Relaxed crystal structures

Ni14GaSb (P4/mmm), relaxed in r2SCAN:
{"group": "P4/mmm", "cell": {"a": 5.04, "c": 7.055}, "sites": [["Ni", "1a", 0, 0, 0], ["Ni", "1c", 0.5, 0.5, 0], ["Ni", "2e", 0, 0.5, 0.5], ["Ni", "2f", 0, 0.5, 0], ["Ni", "8r", 0.2462, 0.2462, 0.2382], ["Ga", "1b", 0, 0, 0.5], ["Sb", "1d", 0.5, 0.5, 0.5]]}

PaNi2Ga (Fm-3m), relaxed in r2SCAN:
{"group": "Fm-3m", "cell": {"a": 6.322}, "sites": [["Ga", "4a", 0, 0, 0], ["Pa", "4b", 0.5, 0.5, 0.5], ["Ni", "8c", 0.25, 0.25, 0.25]]}

Ni2HfGa (P63/mmc), relaxed in r2SCAN:
{"group": "P6_3/mmc", "cell": {"a": 4.036, "c": 7.975}, "sites": [["Ni", "4f", "1/3", "2/3", 0.5857], ["Hf", "2c", "1/3", "2/3", 0.25], ["Ga", "2a", 0, 0, 0]]}
